Relaxed structures from a DFT study of the gas-phase reaction Ru(C2H5)Cp(CO)2 + cyclo[OSiH2OSiH2OSiH2] → Ru(OSiH2OSiH2OSiH2CH2CH3)Cp(CO)2; second reactant: a molecular model of a siloxane ring of three Si, surface modeled: silica

They can include metastable forms and fragments. Learned potentials proposed many of the starting structures.

A free molecule (9 C, 16 H, 5 O, 1 Ru and 3 Si atoms, singlet), relaxed in ωB97X-D3(BJ):
34
pbc="F F F"
Ru 0.516 1.947 0.322
C -2.127 -2.249 -2.173
H -2.412 -1.971 -3.2
H -2.666 -3.176 -1.916
H -1.052 -2.492 -2.197
C -2.423 -1.119 -1.18
H -1.826 -0.229 -1.433
H -3.488 -0.825 -1.228
Si -2.067 -1.572 0.586
H -2.318 -0.421 1.496
H -2.948 -2.697 1.013
O -0.508 -2.038 0.835
Si 0.814 -2.741 0.195
H 1.677 -3.151 1.33
H 0.414 -3.921 -0.611
O 1.669 -1.709 -0.719
Si 1.496 -0.392 -1.713
H 2.849 0.241 -1.714
H 1.179 -0.921 -3.067
O 0.346 0.608 -1.241
C 0.533 2.16 2.504
H -0.307 2.577 3.059
C 0.737 0.767 2.204
H 0.095 -0.065 2.487
C 1.969 0.668 1.494
H 2.39 -0.251 1.087
C 2.518 1.964 1.329
H 3.457 2.202 0.832
C 1.62 2.901 1.96
H 1.766 3.977 2.042
C -1.353 2.19 0.185
O -2.48 2.361 0.15
C 0.847 3.279 -0.979
O 1.082 4.098 -1.736
